Relaxed structures from a DFT study of SiMe3(NMe2) adsorbed on α-cristobalite SiO2(101) with 4.9 single silanols per nm²

They can include metastable forms and reference structures, such as a clean host or a free molecule. Learned potentials proposed many of the starting structures, and made any amorphous part.

A slab (C5H31NO64Si33), relaxed in r2SCAN+rVV10 with the first 40 atoms held:
134
Lattice="12.8567 0 0 -2.0524 12.6918 0 0 0 29" pbc="T T F"
H 7.08 2.814 5
H 3.353 5.987 5
H -0.375 9.16 5
H 8.755 12.333 5
H 1.73 0.184 5.474
H 10.859 3.357 5.474
H 7.132 6.53 5.474
H 3.405 9.703 5.474
O 5.86 1.102 6.332
O 2.133 4.275 6.332
O 11.262 7.448 6.332
O 7.535 10.621 6.332
Si 6.589 2.542 6.355
Si 2.862 5.715 6.355
Si -0.866 8.888 6.355
Si 8.264 12.061 6.355
Si 2.254 0.294 6.843
O 9.267 0.518 6.773
Si 11.383 3.467 6.843
O 5.539 3.691 6.773
Si 7.656 6.64 6.843
O 1.812 6.864 6.773
Si 3.929 9.813 6.843
O 10.941 10.037 6.773
O 0 2.816 6.898
O 9.129 5.989 6.898
O 5.402 9.162 6.898
O 1.675 12.335 6.898
Si 5.232 0.017 7.345
O 2.383 1.84 7.29
Si 1.505 3.19 7.345
O 11.512 5.013 7.29
Si 10.634 6.363 7.345
O 7.785 8.186 7.29
Si 6.907 9.536 7.345
O 4.058 11.358 7.29
O 7.806 2.577 7.414
O 4.078 5.75 7.414
O 0.351 8.923 7.414
O 9.48 12.096 7.414
Si 10.774 11.238 7.849
Si 9.107 1.72 7.852
O 10.408 2.676 7.863
Si 5.377 4.891 7.857
O 6.68 5.846 7.864
Si 1.65 8.067 7.857
O 2.956 9.017 7.864
O -0.775 12.187 7.866
O 5.284 0.641 8.829
O 1.532 3.819 8.83
O 10.667 7.001 8.824
O 6.926 10.169 8.827
O 10.519 10.668 9.338
O 8.926 1.155 9.354
O 5.179 4.331 9.361
O 1.452 7.527 9.37
O 0.084 2.134 10.236
O 9.192 5.326 10.211
O 5.481 8.492 10.245
O 1.747 11.66 10.202
Si 4.607 0.372 10.265
Si 0.872 3.551 10.273
Si 9.985 6.737 10.255
Si 6.259 9.916 10.269
O 3.589 1.591 10.569
O -0.145 4.759 10.616
O 8.966 7.941 10.592
O 5.241 11.117 10.613
Si 9.386 1.365 10.893
Si 5.637 4.518 10.906
Si 1.903 7.73 10.914
Si 11.035 10.843 10.86
O -0.352 10.205 11.001
O 10.858 0.756 11.15
O 7.121 3.932 11.142
O 3.378 7.127 11.158
O 9.501 2.931 11.28
O 5.73 6.081 11.314
O -1.692 12.4 11.276
O 5.746 0.375 11.412
Si 12.411 1.104 11.379
O 2.026 3.55 11.406
Si 8.667 4.308 11.367
O 11.137 6.736 11.392
Si 4.929 7.479 11.39
O 1.993 9.28 11.357
O 7.424 9.927 11.392
Si 1.161 10.675 11.355
Si 3.35 2.676 11.746
Si 8.738 9.056 11.744
O 8.326 0.59 11.826
O 4.602 3.701 11.844
Si -0.391 5.886 11.753
O 0.862 6.905 11.846
O 10.01 10.053 11.837
Si 5.038 12.238 11.775
O 1.282 11.481 12.741
O -0.203 1.795 12.839
O 8.893 5.033 12.815
O 5.144 8.194 12.846
H 3.281 0.946 13.145
O 3.033 1.885 13.134
H 0.704 1.742 13.172
H 9.794 4.982 13.163
O -0.72 5.16 13.176
H 8.671 7.384 13.225
H 6.053 8.2 13.175
O 8.406 8.31 13.157
H 4.852 10.556 13.211
O 4.898 11.518 13.22
H -0.404 4.255 13.285
H -0.819 8.758 13.352
H 1.267 10.947 13.635
H -1.138 11.848 14.018
H 1.611 8.301 14.202
H 3.073 9.279 14.327
C -1.042 8.604 14.411
H 10.726 8.572 14.504
H -0.651 7.627 14.703
C 2.137 9.02 14.829
N 1.324 10.226 15.019
C -1.265 11.585 15.071
H 2.977 11.504 15.272
H 10.52 11.476 15.255
Si -0.382 9.99 15.461
H -0.916 12.425 15.675
H 2.389 8.538 15.783
C 2.061 11.225 15.802
H 1.457 12.124 15.929
H 2.336 10.847 16.794
C -0.525 9.574 17.277
H 0.043 8.675 17.527
H 11.29 9.389 17.547
H -0.161 10.387 17.91

A slab (C5H31NO64Si33), relaxed in r2SCAN+rVV10 with the first 40 atoms held:
134
Lattice="12.8567 0 0 -2.0524 12.6918 0 0 0 29" pbc="T T F"
H 7.08 2.814 5
H 3.353 5.987 5
H -0.375 9.16 5
H 8.755 12.333 5
H 1.73 0.184 5.474
H 10.859 3.357 5.474
H 7.132 6.53 5.474
H 3.405 9.703 5.474
O 5.86 1.102 6.332
O 2.133 4.275 6.332
O 11.262 7.448 6.332
O 7.535 10.621 6.332
Si 6.589 2.542 6.355
Si 2.862 5.715 6.355
Si -0.866 8.888 6.355
Si 8.264 12.061 6.355
Si 2.254 0.294 6.843
O 9.267 0.518 6.773
Si 11.383 3.467 6.843
O 5.539 3.691 6.773
Si 7.656 6.64 6.843
O 1.812 6.864 6.773
Si 3.929 9.813 6.843
O 10.941 10.037 6.773
O 0 2.816 6.898
O 9.129 5.989 6.898
O 5.402 9.162 6.898
O 1.675 12.335 6.898
Si 5.232 0.017 7.345
O 2.383 1.84 7.29
Si 1.505 3.19 7.345
O 11.512 5.013 7.29
Si 10.634 6.363 7.345
O 7.785 8.186 7.29
Si 6.907 9.536 7.345
O 4.058 11.358 7.29
O 7.806 2.577 7.414
O 4.078 5.75 7.414
O 0.351 8.923 7.414
O 9.48 12.096 7.414
Si 9.1 1.719 7.849
O 10.407 2.668 7.866
Si 5.379 4.893 7.852
O 6.681 5.849 7.863
Si 1.65 8.064 7.857
O 2.954 9.018 7.864
Si 10.779 11.24 7.857
O -0.771 12.189 7.864
O 5.252 0.649 8.827
O 1.557 3.813 8.829
O 10.662 6.992 8.83
O 6.94 10.174 8.824
O 8.843 1.149 9.338
O 5.196 4.331 9.354
O 1.45 7.505 9.362
O 10.579 10.7 9.37
O 0.079 2.135 10.202
O 9.221 5.3 10.233
O 5.472 8.491 10.209
O 1.761 11.659 10.244
Si 4.587 0.393 10.27
Si 0.883 3.541 10.266
Si 10.004 6.719 10.273
Si 6.261 9.905 10.255
O 3.567 1.591 10.617
O -0.138 4.756 10.572
O 8.984 7.923 10.619
O 5.238 11.105 10.595
Si 9.361 1.32 10.859
Si 5.66 4.535 10.893
Si 1.911 7.688 10.906
Si 11.033 10.899 10.914
O 10.832 0.684 10.996
O 7.133 3.927 11.142
O 3.396 7.103 11.136
O -0.347 10.298 11.152
O 9.49 2.876 11.281
O 5.774 6.099 11.288
O 2.002 9.249 11.32
O 5.753 0.404 11.391
Si 12.345 1.153 11.355
O 2.023 3.546 11.411
Si 8.686 4.273 11.377
O 11.16 6.72 11.405
Si 4.942 7.478 11.366
O 7.413 9.905 11.391
Si 1.203 10.649 11.39
O -1.735 12.448 11.364
Si -0.375 5.844 11.747
Si 5.013 12.223 11.745
O 8.339 0.525 11.837
Si 3.365 2.714 11.777
O 4.604 3.754 11.826
O 0.879 6.867 11.844
Si 8.74 9.053 11.754
O 9.995 10.069 11.845
O 12.461 1.962 12.74
O 8.925 4.968 12.835
O 5.164 8.208 12.812
O 1.413 11.366 12.845
H -0.448 4.116 13.146
O -0.693 5.055 13.136
H 3.175 1.034 13.214
O 3.223 1.997 13.223
H 9.831 4.913 13.172
H 6.063 8.155 13.165
O 8.411 8.328 13.178
H 4.938 10.55 13.223
H 2.321 11.371 13.178
O 4.681 11.479 13.158
H 8.72 7.42 13.282
H 8.32 11.911 13.341
H 12.436 1.431 13.635
H 10.022 2.315 13.989
H 10.753 11.488 14.226
C 8.092 11.757 14.398
H -0.657 12.489 14.363
H 7.003 11.708 14.485
H 8.496 10.789 14.698
C -1.596 12.219 14.854
N 12.481 0.723 15.025
C 9.874 2.048 15.038
H 8.8 1.919 15.194
H 1.255 2.027 15.286
Si 10.773 0.467 15.448
H 10.193 2.893 15.652
C 0.338 1.739 15.807
H -1.349 11.748 15.814
H -0.281 2.631 15.919
H 0.606 1.374 16.806
C 10.611 0.061 17.264
H 9.133 11.862 17.529
H 7.515 12.557 17.521
H 10.955 0.883 17.896

A slab (C5H31NO64Si33), relaxed in r2SCAN+rVV10 with the first 40 atoms held:
134
Lattice="12.8567 0 0 -2.0524 12.6918 0 0 0 29" pbc="T T F"
H 7.08 2.814 5
H 3.353 5.987 5
H -0.375 9.16 5
H 8.755 12.333 5
H 1.73 0.184 5.474
H 10.859 3.357 5.474
H 7.132 6.53 5.474
H 3.405 9.703 5.474
O 5.86 1.102 6.332
O 2.133 4.275 6.332
O 11.262 7.448 6.332
O 7.535 10.621 6.332
Si 6.589 2.542 6.355
Si 2.862 5.715 6.355
Si -0.866 8.888 6.355
Si 8.264 12.061 6.355
Si 2.254 0.294 6.843
O 9.267 0.518 6.773
Si 11.383 3.467 6.843
O 5.539 3.691 6.773
Si 7.656 6.64 6.843
O 1.812 6.864 6.773
Si 3.929 9.813 6.843
O 10.941 10.037 6.773
O 0 2.816 6.898
O 9.129 5.989 6.898
O 5.402 9.162 6.898
O 1.675 12.335 6.898
Si 5.232 0.017 7.345
O 2.383 1.84 7.29
Si 1.505 3.19 7.345
O 11.512 5.013 7.29
Si 10.634 6.363 7.345
O 7.785 8.186 7.29
Si 6.907 9.536 7.345
O 4.058 11.358 7.29
O 7.806 2.577 7.414
O 4.078 5.75 7.414
O 0.351 8.923 7.414
O 9.48 12.096 7.414
Si 10.775 11.238 7.848
Si 9.107 1.72 7.852
O 10.408 2.677 7.863
Si 5.377 4.891 7.856
O 6.68 5.845 7.864
Si 1.65 8.068 7.858
O 2.956 9.016 7.864
O -0.774 12.187 7.866
O 5.284 0.637 8.83
O 1.542 3.824 8.826
O 10.664 7.001 8.825
O 6.917 10.167 8.829
O 10.523 10.67 9.339
O 8.932 1.153 9.354
O 5.178 4.327 9.359
O 1.444 7.536 9.373
O 0.089 2.13 10.215
O 9.173 5.337 10.21
O 1.767 11.644 10.217
Si 4.612 0.365 10.267
Si 0.872 3.549 10.261
Si 9.981 6.74 10.257
O 5.48 8.496 10.262
Si 6.256 9.921 10.277
O 3.586 1.581 10.563
O -0.151 4.751 10.598
O 8.976 7.953 10.6
O 5.241 11.126 10.626
Si 9.391 1.373 10.892
Si 5.633 4.517 10.904
Si 1.896 7.727 10.919
Si 11.034 10.85 10.861
O -0.356 10.206 11.014
O 7.116 3.928 11.144
O 3.372 7.122 11.146
O 10.863 0.767 11.159
O 9.506 2.942 11.267
O 5.723 6.078 11.309
O -1.688 12.407 11.274
O 5.749 0.38 11.414
Si 12.418 1.112 11.37
O 2.021 3.543 11.401
Si 8.661 4.312 11.364
O 11.133 6.72 11.392
Si 4.92 7.476 11.398
O 1.981 9.274 11.381
O 7.428 9.934 11.393
Si 1.156 10.674 11.371
Si 3.348 2.672 11.735
Si -0.393 5.87 11.744
O 8.332 0.605 11.829
O 4.597 3.695 11.839
O 0.857 6.888 11.842
Si 8.739 9.067 11.752
O 10.01 10.068 11.845
Si 5.046 12.251 11.786
O 1.271 11.506 12.743
O -0.176 1.817 12.822
O 8.89 5.027 12.816
O 5.103 8.171 12.861
H 3.277 0.934 13.106
H 0.752 1.817 13.104
O 3.022 1.872 13.119
H -0.429 4.202 13.234
H 9.791 4.971 13.162
O -0.713 5.122 13.159
H 6.008 8.241 13.191
O 8.415 8.332 13.169
O 4.944 11.562 13.245
H 8.694 7.412 13.256
H -0.876 8.663 13.297
H 4.632 10.652 13.278
H 0.878 11.167 13.643
H 2.317 8.903 13.96
H -0.923 7.317 14.438
C -0.993 8.405 14.352
H -1.675 11.037 14.351
H -0.902 12.597 14.647
H 10.856 8.698 14.656
H 2.03 7.473 14.939
C 2.021 8.566 14.955
C -1.014 11.577 15.027
N 0.301 10.93 15.082
Si 0.323 9.181 15.411
H 3.387 0.036 15.461
H 2.79 8.885 15.661
H 2.223 11.262 15.885
C 1.236 11.725 15.887
H -1.491 11.639 16.014
H 0.897 11.832 16.925
C -0.029 8.867 17.219
H -0.048 7.793 17.42
H -1 9.271 17.518
H 0.733 9.306 17.866

A slab (C5H31NO64Si33), relaxed in r2SCAN+rVV10 with the first 40 atoms held:
134
Lattice="12.8567 0 0 -2.0524 12.6918 0 0 0 29" pbc="T T F"
H 7.08 2.814 5
H 3.353 5.987 5
H -0.375 9.16 5
H 8.755 12.333 5
H 1.73 0.184 5.474
H 10.859 3.357 5.474
H 7.132 6.53 5.474
H 3.405 9.703 5.474
O 5.86 1.102 6.332
O 2.133 4.275 6.332
O 11.262 7.448 6.332
O 7.535 10.621 6.332
Si 6.589 2.542 6.355
Si 2.862 5.715 6.355
Si -0.866 8.888 6.355
Si 8.264 12.061 6.355
Si 2.254 0.294 6.843
O 9.267 0.518 6.773
Si 11.383 3.467 6.843
O 5.539 3.691 6.773
Si 7.656 6.64 6.843
O 1.812 6.864 6.773
Si 3.929 9.813 6.843
O 10.941 10.037 6.773
O 0 2.816 6.898
O 9.129 5.989 6.898
O 5.402 9.162 6.898
O 1.675 12.335 6.898
Si 5.232 0.017 7.345
O 2.383 1.84 7.29
Si 1.505 3.19 7.345
O 11.512 5.013 7.29
Si 10.634 6.363 7.345
O 7.785 8.186 7.29
Si 6.907 9.536 7.345
O 4.058 11.358 7.29
O 7.806 2.577 7.414
O 4.078 5.75 7.414
O 0.351 8.923 7.414
O 9.48 12.096 7.414
Si 1.646 8.065 7.848
Si 9.104 1.718 7.856
O 10.408 2.672 7.864
Si 5.377 4.895 7.858
O 6.683 5.843 7.864
O 2.953 9.014 7.866
Si 10.781 11.239 7.852
O -0.774 12.196 7.862
O 5.269 0.651 8.826
O 1.535 3.828 8.825
O 10.643 6.994 8.829
O 6.959 10.156 8.829
O 1.394 7.497 9.339
O 8.906 1.153 9.359
O 5.17 4.363 9.372
O 10.607 10.673 9.354
O 0.044 2.164 10.21
O 5.494 8.472 10.216
O 1.764 11.649 10.216
Si 4.599 0.376 10.261
Si 0.852 3.567 10.256
O 9.206 5.324 10.262
Si 9.983 6.749 10.277
Si 6.286 9.885 10.267
O 3.576 1.579 10.598
O -0.154 4.78 10.599
O 8.969 7.953 10.626
O 5.26 11.1 10.563
Si 9.361 1.344 10.904
Si 5.623 4.553 10.918
Si 1.905 7.677 10.861
Si 11.066 10.893 10.892
O 3.371 7.034 11.014
O 10.843 0.755 11.144
O 7.099 3.948 11.146
O -0.319 10.286 11.159
O 9.45 2.905 11.309
O 2.039 9.234 11.274
O -1.676 12.461 11.267
O 5.748 0.371 11.401
Si 12.389 1.139 11.364
O 2.003 3.547 11.392
Si 8.647 4.303 11.398
O 5.709 6.101 11.38
O 11.155 6.761 11.392
Si 4.884 7.501 11.37
O 7.423 9.899 11.414
Si 1.236 10.631 11.369
Si 3.334 2.697 11.743
Si 5.022 12.191 11.735
O 8.324 0.522 11.839
O 4.584 3.716 11.842
Si -0.39 5.894 11.752
O 0.88 6.895 11.844
Si 8.773 9.079 11.786
O 10.006 10.124 11.829
O 5 8.332 12.743
O -0.239 1.855 12.816
O 1.499 11.336 12.822
O 8.829 4.998 12.861
H 4.953 10.454 13.107
H 2.426 11.337 13.104
O 4.697 11.391 13.119
H 3.298 1.029 13.234
H 0.662 1.799 13.162
O 3.014 1.949 13.159
H 9.734 5.068 13.191
O -0.714 5.159 13.169
O 8.671 8.39 13.245
H -0.435 4.239 13.255
H 2.847 5.484 13.3
H 8.357 7.481 13.279
H 4.602 7.994 13.641
H 6.038 5.726 13.961
H 2.044 7.855 14.334
H 2.806 4.141 14.444
C 2.732 5.228 14.356
H 2.81 9.419 14.628
H 1.723 5.517 14.66
H 5.757 4.305 14.956
C 5.744 5.398 14.96
C 2.701 8.401 15.012
N 4.018 7.759 15.077
Si 4.044 6.011 15.412
H 5.041 9.562 15.455
H 6.513 5.728 15.662
H 5.933 8.102 15.889
C 4.944 8.561 15.884
H 2.218 8.465 15.995
H 4.599 8.67 16.92
C 3.692 5.704 17.222
H 3.674 4.63 17.427
H 2.721 6.108 17.518
H 4.454 6.146 17.868

A slab (C5H31NO64Si33), relaxed in r2SCAN+rVV10 with the first 40 atoms held:
134
Lattice="12.8567 0 0 -2.0524 12.6918 0 0 0 29" pbc="T T F"
H 7.08 2.814 5
H 3.353 5.987 5
H -0.375 9.16 5
H 8.755 12.333 5
H 1.73 0.184 5.474
H 10.859 3.357 5.474
H 7.132 6.53 5.474
H 3.405 9.703 5.474
O 5.86 1.102 6.332
O 2.133 4.275 6.332
O 11.262 7.448 6.332
O 7.535 10.621 6.332
Si 6.589 2.542 6.355
Si 2.862 5.715 6.355
Si -0.866 8.888 6.355
Si 8.264 12.061 6.355
Si 2.254 0.294 6.843
O 9.267 0.518 6.773
Si 11.383 3.467 6.843
O 5.539 3.691 6.773
Si 7.656 6.64 6.843
O 1.812 6.864 6.773
Si 3.929 9.813 6.843
O 10.941 10.037 6.773
O 0 2.816 6.898
O 9.129 5.989 6.898
O 5.402 9.162 6.898
O 1.675 12.335 6.898
Si 5.232 0.017 7.345
O 2.383 1.84 7.29
Si 1.505 3.19 7.345
O 11.512 5.013 7.29
Si 10.634 6.363 7.345
O 7.785 8.186 7.29
Si 6.907 9.536 7.345
O 4.058 11.358 7.29
O 7.806 2.577 7.414
O 4.078 5.75 7.414
O 0.351 8.923 7.414
O 9.48 12.096 7.414
Si 9.104 1.718 7.852
O 10.408 2.672 7.865
Si 5.38 4.893 7.854
O 6.679 5.851 7.863
Si 1.651 8.066 7.853
O 2.954 9.021 7.863
Si 10.779 11.236 7.852
O -0.776 12.193 7.863
O 5.252 0.662 8.822
O 1.492 3.819 8.834
O 10.65 7.025 8.809
O 6.929 10.181 8.823
O 8.899 1.138 9.346
O 10.592 10.643 9.344
O 5.212 4.323 9.358
O 1.468 7.504 9.357
O 9.212 5.351 10.232
Si 9.981 6.778 10.249
O 5.463 8.528 10.239
O 1.713 11.71 10.229
Si 4.565 0.427 10.257
O 0.049 2.208 10.329
Si 0.837 3.623 10.298
Si 6.25 9.945 10.26
O 3.553 1.639 10.587
O -0.155 4.849 10.634
O 8.943 7.976 10.573
O 5.233 11.154 10.587
Si 9.376 1.349 10.88
Si 5.678 4.539 10.896
Si 1.932 7.734 10.892
Si 11.052 10.871 10.88
O 10.837 0.715 11.119
O 9.51 2.916 11.24
O 7.155 3.958 11.175
O 3.401 7.124 11.161
O -0.332 10.267 11.152
O -1.688 12.44 11.224
O 5.768 6.108 11.271
O 2.058 9.302 11.259
O 5.718 0.435 11.392
Si 12.373 1.113 11.406
O 2.032 3.643 11.395
Si 8.714 4.311 11.38
O 11.143 6.832 11.362
Si 4.95 7.492 11.381
O 7.403 9.96 11.397
Si 1.21 10.67 11.373
Si 3.343 2.761 11.739
Si 8.727 9.09 11.73
Si 4.995 12.272 11.738
O 8.311 0.583 11.832
O 4.628 3.738 11.829
Si -0.402 5.973 11.789
O 9.997 10.086 11.827
O 0.881 6.97 11.852
O 8.999 4.989 12.836
O 5.198 8.179 12.845
O 1.439 11.366 12.833
O 12.522 1.681 12.916
H 9.925 4.965 13.128
H 6.12 8.165 13.144
O 8.381 8.347 13.142
H 0.555 1.911 13.209
O 3.022 2.034 13.164
O -0.755 5.311 13.202
H 2.348 11.334 13.162
O 4.648 11.535 13.152
H 3.287 1.111 13.255
H 2.754 5.44 13.276
H 8.753 7.467 13.275
H 5.025 10.659 13.293
H -0.143 5.327 14.033
H 4.09 6.138 14.182
H 0.934 8.014 14.218
C 3.212 5.492 14.266
H 3.564 4.494 14.534
H 2.495 8.516 14.855
H 1.528 3.434 14.95
C 1.583 7.962 15.095
H -0.201 3.273 15.29
N 0.547 5.232 15.452
Si 2.037 6.203 15.515
C 0.719 3.782 15.593
H 1.092 8.484 15.918
H 11.381 5.193 16.026
H -0.698 6.774 16.167
C -0.549 5.703 16.305
H 0.946 3.492 16.627
C 2.776 6.118 17.231
H 3.694 6.708 17.277
H -0.36 5.506 17.368
H 3.034 5.093 17.509
H 2.096 6.512 17.989
